Relaxed structures: Fm-3m Au(100) on Fm-3m NdSb(100)

5 cells of Au(100) on 2 of NdSb(100), with [031] along [001]; the film is strained by −1.8% and −1.8% in the plane and +2.7% along its normal. The learned potential PET-MAD placed the film on the substrate, for up to three pairs of terminations. DFT then relaxed up to 6 Å on each side of the interface, with the rest of the substrate held and the rest of the film rigid, and the same atoms of each slab alone.

The interface (Au30Nd8Sb8), relaxed in r2SCAN+rVV10:
46
Lattice="4.5158 4.5158 0 -4.5158 4.5158 0 0 0 36" pbc="T T F"
Sb -0.003 0.017 6.503
Sb -0.003 4.532 6.503
Nd -2.258 2.276 6.659
Nd 2.258 2.276 6.659
Nd 0 0.011 9.818
Sb -2.262 2.27 9.835
Sb 2.254 2.27 9.835
Nd 0 4.527 9.818
Sb -0.005 0.006 13.016
Nd -2.263 2.264 13.022
Nd 2.253 2.264 13.022
Sb -0.005 4.521 13.012
Nd -0.01 4.514 16.187
Nd 4.51 4.517 16.194
Sb 2.251 2.258 16.251
Sb 2.248 6.771 16.251
Au 0.841 2.656 18.672
Au -1.865 3.651 18.672
Au 1.834 5.363 18.675
Au -0.871 6.355 18.676
Au 4.499 4.505 19.079
Au -0.017 4.504 20.748
Au -0.918 1.853 20.947
Au 2.635 3.604 20.949
Au -2.67 5.405 20.948
Au 0.883 7.157 20.949
Au 0.879 2.706 23.027
Au -1.818 3.605 23.027
Au 4.496 4.505 23.046
Au 1.779 5.403 23.028
Au -0.918 6.302 23.028
Au -0.924 1.793 25.139
Au 2.689 3.6 25.139
Au -0.021 4.503 25.139
Au -2.73 5.406 25.139
Au 0.883 7.212 25.139
Au 0.879 2.689 27.265
Au -1.831 3.592 27.265
Au 4.492 4.495 27.265
Au 1.782 5.399 27.265
Au -0.927 6.302 27.265
Au -0.926 1.786 29.378
Au 2.687 3.592 29.378
Au -0.022 4.496 29.378
Au -2.732 5.399 29.378
Au 0.881 7.205 29.378

The strained slab of Fm-3m Au(100) alone (Au30), relaxed in r2SCAN+rVV10:
30
Lattice="4.5158 4.5158 0 -4.5158 4.5158 0 0 0 24" pbc="T T F"
Au 0.878 2.702 6.795
Au -1.832 3.605 6.796
Au 4.491 4.508 6.795
Au 1.781 5.411 6.795
Au -0.929 6.315 6.795
Au -0.931 1.799 8.867
Au 2.682 3.605 8.867
Au -0.027 4.508 8.867
Au -2.737 5.412 8.867
Au 0.876 7.218 8.867
Au 0.873 2.703 10.964
Au -1.836 3.607 10.964
Au 4.486 4.51 10.964
Au 1.776 5.413 10.964
Au -0.933 6.316 10.964
Au -0.936 1.801 13.056
Au 2.677 3.608 13.056
Au -0.032 4.511 13.056
Au -2.742 5.414 13.056
Au 0.871 7.22 13.056
Au 0.867 2.697 15.182
Au -1.843 3.6 15.182
Au 4.48 4.503 15.182
Au 1.77 5.407 15.182
Au -0.939 6.31 15.182
Au -0.938 1.794 17.294
Au 2.675 3.6 17.294
Au -0.034 4.504 17.294
Au -2.744 5.407 17.294
Au 0.869 7.213 17.294
